Relaxed surfaces of CaLaNi2 (Amm2)

Miller indices refer to the conventional cell with roughly a = 4.2 Å, b = 4.0 Å, c = 10.7 Å. A slab's termination, or an adsorbate's site, needn't be the most stable one. Unless it was free, the lattice is the bulk crystal's, which may come from another functional.

A (011) slab (3 Ca, 3 La and 6 Ni atoms), relaxed in r2SCAN with the first 6 atoms held:
12
Lattice="4.1174 0 0 0 5.7626 0 0 0 25.8833" pbc="T T F"
Ca 0 5.666 6.63
Ni 0 3.043 7.87
Ni 2.059 4.258 8.127
La 2.059 1.538 9.247
Ca 0 4.361 10.333
Ni 0 1.605 11.45
Ni 2.059 2.708 11.931
La 2.059 0.121 13.068
Ca 0 2.93 14.145
Ni 0 0.057 15.244
Ni 2.059 1.362 15.598
La 2.059 4.806 16.711

A (011) slab with N added as an adsorbate (6 Ca, 6 La, 1 N and 12 Ni atoms), relaxed in r2SCAN with the first 12 atoms held:
25
Lattice="4.1174 5.7626 0 -4.1174 5.7626 0 0 0 25.8833" pbc="T T F"
La -2.059 4.834 6.691
La 2.059 4.834 6.691
Ni -2.059 7.158 7.798
Ni 2.059 7.158 7.798
Ni 0 0.09 8.154
Ni 0 5.853 8.154
Ca 0 2.962 9.264
Ca 0 8.725 9.264
La -2.059 5.915 10.333
La 2.059 5.915 10.333
Ni -2.059 8.56 11.491
Ni 2.059 8.56 11.491
Ni 0 1.74 11.856
Ni 0 7.519 11.885
Ca 0 4.454 13.124
Ca 0 10.257 13.088
La -1.994 7.395 14.352
La 1.994 7.395 14.352
Ni -2.028 4.554 15.361
Ni 2.028 4.554 15.361
N 0 7.629 15.535
Ni 0 3.358 15.651
Ni 0 9.409 15.667
Ca 0 5.866 16.935
Ca 0 0.286 17.042

A (011) slab with N added as an adsorbate (6 Ca, 6 La, 1 N and 12 Ni atoms), relaxed in r2SCAN with the first 12 atoms held:
25
Lattice="4.1174 5.7626 0 -4.1174 5.7626 0 0 0 25.8833" pbc="T T F"
Ca 0 5.666 6.63
Ca 0 11.428 6.63
Ni 0 3.043 7.87
Ni 0 8.806 7.87
Ni -2.059 4.258 8.127
Ni 2.059 4.258 8.127
La -2.059 7.3 9.247
La 2.059 7.3 9.247
Ca 0 4.361 10.333
Ca 0 10.123 10.333
Ni 0 1.605 11.45
Ni 0 7.368 11.45
Ni -2.042 8.475 11.909
Ni 2.042 8.475 11.909
La -2.063 5.914 13.128
La 2.063 5.914 13.128
Ca 0 2.931 14.018
Ca 0 8.633 14.172
Ni 0 0.258 15.417
Ni 0 5.762 15.381
Ni -2.011 7.037 15.55
Ni 2.012 7.036 15.55
N 0.001 10.081 16.115
La -2.066 3.993 16.794
La 2.067 3.993 16.794

A (011) slab (6 Ca, 6 La and 12 Ni atoms), relaxed in r2SCAN with the first 12 atoms held:
24
Lattice="4.1174 5.7626 0 -4.1174 5.7626 0 0 0 25.8833" pbc="T T F"
Ca 0 5.666 6.63
Ca 0 11.428 6.63
Ni 0 3.043 7.87
Ni 0 8.806 7.87
Ni -2.059 4.258 8.127
Ni 2.059 4.258 8.127
La -2.059 7.3 9.247
La 2.059 7.3 9.247
Ca 0 4.361 10.333
Ca 0 10.123 10.333
Ni 0 1.605 11.45
Ni 0 7.368 11.45
Ni -2.057 8.47 11.938
Ni 2.057 8.47 11.938
La -2.059 5.891 13.083
La 2.059 5.891 13.083
Ca 0 2.932 14.147
Ca 0 8.695 14.148
Ni 0 0.067 15.265
Ni 0 5.831 15.266
Ni -2.058 7.136 15.598
Ni 2.059 7.136 15.598
La -2.058 4.782 16.712
La 2.059 4.783 16.712

A (011) slab with O added as an adsorbate (6 Ca, 6 La, 12 Ni and 1 O atoms), relaxed in r2SCAN with the first 12 atoms held:
25
Lattice="4.1174 5.7626 0 -4.1174 5.7626 0 0 0 25.8833" pbc="T T F"
La -2.059 4.834 6.691
La 2.059 4.834 6.691
Ni -2.059 7.158 7.798
Ni 2.059 7.158 7.798
Ni 0 0.09 8.154
Ni 0 5.853 8.154
Ca 0 2.962 9.264
Ca 0 8.725 9.264
La -2.059 5.915 10.333
La 2.059 5.915 10.333
Ni -2.059 8.56 11.491
Ni 2.059 8.56 11.491
Ni 0 1.765 11.935
Ni 0 7.491 11.87
Ca 0 4.523 13.06
Ca 0 10.193 13.076
La -2.154 7.391 14.341
La 2.155 7.392 14.341
Ni -2.09 4.546 15.272
Ni 2.091 4.545 15.272
Ni 0 3.596 15.607
Ni 0.001 9.047 15.563
O 0.001 1.717 15.659
Ca 0 11.483 16.933
Ca 0 5.985 16.959

A (011) slab with O added as an adsorbate (6 Ca, 6 La, 12 Ni and 1 O atoms), relaxed in r2SCAN with the first 12 atoms held:
25
Lattice="4.1174 5.7626 0 -4.1174 5.7626 0 0 0 25.8833" pbc="T T F"
La -2.059 4.834 6.691
La 2.059 4.834 6.691
Ni -2.059 7.158 7.798
Ni 2.059 7.158 7.798
Ni 0 0.09 8.154
Ni 0 5.853 8.154
Ca 0 2.962 9.264
Ca 0 8.725 9.264
La -2.059 5.915 10.333
La 2.059 5.915 10.333
Ni -2.059 8.56 11.491
Ni 2.059 8.56 11.491
Ni -0.015 1.712 11.924
Ni 0.015 7.475 11.924
Ca 0.04 4.428 13.1
Ca -0.039 10.19 13.101
La -2.059 7.328 14.106
La 2.061 7.451 14.418
Ni -2.062 4.481 15.299
Ni 2.059 4.251 15.369
Ni -0.06 3.224 15.566
Ni 0.057 8.979 15.566
O 2.06 5.971 16.274
Ca 0.001 0.142 16.901
Ca 0 5.91 16.899
